Relaxed structures: Pb(001) on ZrC(001) (rock salt structure)

The metal film is strained to fit the substrate, and the learned potential PET-MAD placed it. DFT then relaxed the substrate's upper half and the film's two nearest planes, with the rest of the film rigid.

The interface (40 C, 36 Pb and 40 Zr atoms), relaxed in r2SCAN+rVV10:
116
Lattice="3.3255 9.9766 0 -9.9766 3.3255 0 0 0 28.5878" pbc="T T F"
C 0 -0.001 5.5
C -6.651 3.325 5.5
C -3.325 3.325 5.5
C 0 3.325 5.5
C 0 6.65 5.5
C -6.651 6.65 5.5
C -3.325 6.65 5.5
C -6.651 9.976 5.5
C -3.325 9.976 5.5
C 0 9.976 5.5
Zr -4.988 1.663 5.564
Zr -1.663 1.663 5.564
Zr -8.314 4.988 5.564
Zr -4.988 4.988 5.564
Zr -1.663 4.988 5.564
Zr 1.663 4.988 5.564
Zr -4.988 8.314 5.564
Zr -1.663 8.314 5.564
Zr 1.663 8.314 5.564
Zr -4.988 11.639 5.564
Zr 0 0 7.834
C -4.988 1.663 7.834
C -1.663 1.663 7.834
Zr -6.651 3.326 7.834
Zr -3.325 3.326 7.834
Zr 0 3.325 7.834
C -8.314 4.988 7.834
C -4.988 4.988 7.834
C -1.663 4.988 7.834
C 1.663 4.988 7.834
Zr -6.651 6.651 7.834
Zr -3.326 6.651 7.834
Zr 0 6.651 7.834
C -4.988 8.314 7.834
C -1.663 8.314 7.834
C 1.663 8.314 7.834
Zr -6.651 9.977 7.834
Zr -3.326 9.977 7.834
Zr 0 9.977 7.834
C -4.988 11.639 7.834
Zr -1.665 11.638 10.147
Zr -1.664 1.663 10.162
C -6.658 3.325 10.196
C -3.326 3.329 10.196
C -0.005 3.327 10.209
Zr -8.318 4.985 10.165
Zr -4.992 4.988 10.16
Zr -1.668 4.99 10.164
Zr 1.66 4.989 10.168
C -6.656 6.649 10.207
C -3.328 6.652 10.204
C -0.002 6.655 10.209
Zr -4.99 8.315 10.165
Zr -1.664 8.315 10.161
Zr 1.66 8.316 10.166
C -6.653 9.975 10.211
C -3.331 9.973 10.198
C 0.001 9.975 10.198
C 3.323 9.975 10.207
Zr -4.993 11.636 10.161
Zr -6.641 3.299 12.443
Zr -3.351 3.307 12.442
Zr -3.312 9.992 12.448
Zr -0.022 10 12.449
C -1.681 1.665 12.498
Zr -0.01 3.332 12.461
C -8.322 4.987 12.498
C -4.999 4.979 12.486
C -1.668 4.996 12.501
C 1.657 4.988 12.5
Zr -6.661 6.642 12.46
Zr -3.332 6.656 12.455
Zr -0.004 6.663 12.464
C -4.993 8.308 12.507
C -1.666 8.324 12.503
C 1.664 8.316 12.513
Zr -6.652 9.971 12.468
Zr 3.322 9.971 12.461
C -4.978 11.634 12.509
C -1.666 11.638 12.466
Pb -1.769 1.766 14.921
Pb -5.058 4.753 14.903
Pb -8.425 4.893 14.943
Pb -1.766 5.178 14.949
Pb 1.59 5.002 14.97
Pb -5.022 8.143 14.972
Pb 1.748 8.375 14.996
Pb -1.645 8.594 14.964
Pb -4.843 11.519 14.979
Pb -2.439 11.894 17.526
Pb -7.926 6.408 17.949
Pb -0.153 7.266 17.891
Pb -6.874 9.63 17.926
Pb -1.19 3.957 18.03
Pb 0.599 10.612 17.98
Pb -3.462 8.711 18.072
Pb -5.717 12.896 18.111
Pb -4.694 5.136 18.163
Pb -0.235 1.848 20.422
Pb -3.56 2.957 20.422
Pb -6.886 4.065 20.422
Pb 0.874 5.174 20.422
Pb -2.452 6.282 20.422
Pb -5.777 7.391 20.422
Pb 1.982 8.499 20.422
Pb -1.343 9.608 20.422
Pb -4.669 10.716 20.422
Pb -1.343 4.065 22.899
Pb -4.669 5.174 22.899
Pb -7.994 6.282 22.899
Pb -0.235 7.391 22.899
Pb -3.56 8.499 22.899
Pb -6.886 9.608 22.899
Pb 0.874 10.716 22.899
Pb -2.452 11.825 22.899
Pb -5.777 12.933 22.899

The strained film alone (36 Pb atoms), relaxed in r2SCAN+rVV10:
36
Lattice="3.3255 9.9766 0 -9.9766 3.3255 0 0 0 28.5878" pbc="T T F"
Pb -2.422 2.55 15.229
Pb -5.751 3.705 15.217
Pb -9.076 4.781 15.207
Pb 0.737 4.917 15.524
Pb -2.583 6.019 15.51
Pb -5.903 7.147 15.533
Pb 2.031 8.782 15.491
Pb -1.302 9.883 15.537
Pb -4.615 10.986 15.498
Pb -0.359 7.413 17.61
Pb -3.678 8.553 17.639
Pb -7.023 9.659 17.628
Pb -1.42 4.102 17.897
Pb -4.739 5.213 17.886
Pb -8.053 6.32 17.881
Pb 0.823 10.708 17.892
Pb -2.491 11.829 17.875
Pb -5.829 12.939 17.888
Pb -0.235 1.848 20.422
Pb -3.56 2.957 20.422
Pb -6.886 4.065 20.422
Pb 0.874 5.174 20.422
Pb -2.452 6.282 20.422
Pb -5.777 7.391 20.422
Pb 1.982 8.499 20.422
Pb -1.343 9.608 20.422
Pb -4.669 10.716 20.422
Pb -1.343 4.065 22.899
Pb -4.669 5.174 22.899
Pb -7.994 6.282 22.899
Pb -0.235 7.391 22.899
Pb -3.56 8.499 22.899
Pb -6.886 9.608 22.899
Pb 0.874 10.716 22.899
Pb -2.452 11.825 22.899
Pb -5.777 12.933 22.899

The substrate's slab alone (40 C and 40 Zr atoms), relaxed in r2SCAN+rVV10:
80
Lattice="3.3255 9.9766 0 -9.9766 3.3255 0 0 0 28.5878" pbc="T T F"
C 0 -0.001 5.5
C -6.651 3.325 5.5
C -3.325 3.325 5.5
C 0 3.325 5.5
C 0 6.65 5.5
C -6.651 6.65 5.5
C -3.325 6.65 5.5
C -6.651 9.976 5.5
C -3.325 9.976 5.5
C 0 9.976 5.5
Zr -4.988 1.663 5.564
Zr -1.663 1.663 5.564
Zr -8.314 4.988 5.564
Zr -4.988 4.988 5.564
Zr -1.663 4.988 5.564
Zr 1.663 4.988 5.564
Zr -4.988 8.314 5.564
Zr -1.663 8.314 5.564
Zr 1.663 8.314 5.564
Zr -4.988 11.639 5.564
Zr 0 0 7.834
C -4.988 1.663 7.834
C -1.663 1.663 7.834
Zr -6.651 3.326 7.834
Zr -3.325 3.326 7.834
Zr 0 3.325 7.834
C -8.314 4.988 7.834
C -4.988 4.988 7.834
C -1.663 4.988 7.834
C 1.663 4.988 7.834
Zr -6.651 6.651 7.834
Zr -3.326 6.651 7.834
Zr 0 6.651 7.834
C -4.988 8.314 7.834
C -1.663 8.314 7.834
C 1.663 8.314 7.834
Zr -6.651 9.977 7.834
Zr -3.326 9.977 7.834
Zr 0 9.977 7.834
C -4.988 11.639 7.834
C 0 0 10.193
Zr -4.988 1.663 10.165
Zr -1.663 1.663 10.165
C -6.651 3.326 10.193
C -3.325 3.325 10.193
C 0 3.326 10.193
Zr -8.314 4.988 10.165
Zr -4.988 4.988 10.165
Zr -1.663 4.988 10.165
Zr 1.663 4.988 10.165
C -6.651 6.651 10.193
C -3.325 6.651 10.193
C 0 6.651 10.193
Zr -4.988 8.314 10.165
Zr -1.663 8.314 10.165
Zr 1.663 8.314 10.165
C -6.651 9.977 10.193
C -3.325 9.977 10.193
C 0 9.977 10.193
Zr -4.988 11.639 10.165
Zr 0 0 12.446
Zr -6.651 3.326 12.446
Zr -3.325 3.326 12.446
Zr 0 3.326 12.446
Zr -6.651 6.651 12.446
Zr -3.325 6.651 12.446
Zr 0 6.651 12.446
Zr -6.651 9.977 12.446
Zr -3.326 9.977 12.446
Zr 0 9.977 12.446
C -4.988 1.663 12.504
C -1.663 1.663 12.504
C -8.314 4.989 12.504
C -4.988 4.989 12.504
C -1.663 4.989 12.504
C 1.663 4.989 12.504
C -4.988 8.314 12.504
C -1.663 8.314 12.504
C 1.663 8.314 12.504
C -4.988 11.64 12.504

The strained film alone (36 Pb atoms), relaxed in r2SCAN+rVV10:
36
Lattice="3.3255 9.9766 0 -9.9766 3.3255 0 0 0 28.5878" pbc="T T F"
Pb -0.902 2.187 14.727
Pb -4.227 3.296 14.727
Pb -7.553 4.404 14.727
Pb 0.207 5.513 14.727
Pb -3.119 6.621 14.727
Pb -6.445 7.73 14.727
Pb 1.315 8.838 14.727
Pb -2.01 9.947 14.727
Pb -5.336 11.055 14.727
Pb -3.119 1.08 17.027
Pb -6.444 2.189 17.027
Pb -9.77 3.297 17.027
Pb -2.01 4.406 17.027
Pb -5.336 5.514 17.027
Pb -8.662 6.623 17.027
Pb -0.902 7.731 17.027
Pb -4.227 8.84 17.027
Pb -7.553 9.948 17.027
Pb -0.901 2.192 19.7
Pb -4.227 3.3 19.7
Pb -7.552 4.409 19.7
Pb 0.207 5.517 19.7
Pb -3.118 6.626 19.7
Pb -6.444 7.734 19.7
Pb 1.316 8.843 19.7
Pb -2.01 9.951 19.7
Pb -5.335 11.06 19.7
Pb -3.118 1.083 22.177
Pb -6.444 2.192 22.177
Pb -9.769 3.3 22.177
Pb -2.01 4.409 22.177
Pb -5.335 5.517 22.177
Pb -8.661 6.626 22.177
Pb -0.901 7.734 22.177
Pb -4.227 8.843 22.177
Pb -7.552 9.951 22.177
